Trigonal Nb3V3RhGa from first principles

This crystal was modelled from V6RhGa (Pm-3; itself a constructed crystal) by making a 1 + 1 superlattice of V and Mo (111) planes, then replacing Mo by Nb.

How was it computed?
We optimised the atoms and lattice with plane-wave r2SCAN in VASP, keeping the symmetry. We then ran optB86b-vdW (VASP) on the result. For comparison we relaxed it with PBEsol (GPAW) and the machine-learned potential PET-OMat-S.

Computing times, on virtual CPUs of a shared Intel Xeon server
Method | k-points | One run
r2SCAN (VASP) | 8×8×8 | not given
r2SCAN (GPAW) | 8×8×8 | 4.1 min on 8 CPUs
PBEsol (GPAW) | 8×8×8 | 1.7 min on 8 CPUs
optB86b-vdW (VASP) | 8×8×8 | not given
MS2 (VASP) | 8×8×8 | not given
MGGAC (VASP) | 8×8×8 | not given
PET-OMat-S | n/a | under 1 s on 1 CPU
One run is the wall time to compute the 8-atom cell from scratch, at fixed geometry with those k-points, plus any analysis of its bands, orbitals and charges, which differs between methods.

The density of states is a broadened average over interpolated bands, and can be 20% or more from the value at the Fermi level itself.

Where are the atoms?
{"space_group": "R3 (No. 146, hexagonal axes)", "abc_angstrom": [7.018, 7.018, 8.607], "angles": [90, 90, 120], "sites": [["Nb", "9b", 0.2553, 0.0064, 0.249], ["V", "9b", 0.6641, 0.0854, 0.0844], ["Ga", "3a", 0, 0, 0.5054], ["Rh", "3a", 0, 0, 0.9943]]}

What does the calculation predict?
Property | Method and value
Formation energy (eV/atom) | r2SCAN gives −0.263, PBEsol gives −0.244, PET-OMat-S gives −0.200
Volume per atom (Å³) | r2SCAN gives 15.29, PBEsol gives 15.01, PET-OMat-S gives 15.60
Bulk modulus (GPa) | PET-OMat-S gives 174
Density of states at E_F (states/eV per atom) | r2SCAN gives 1.08, PBEsol gives 1.21, optB86b-vdW gives 1.24

It has no band gap in r2SCAN, and the states at the Fermi level are mainly V d and Nb d.

What is known of its stability?
At 0 K, PET-OMat-S finds no imaginary vibration in a supercell of 64 atoms.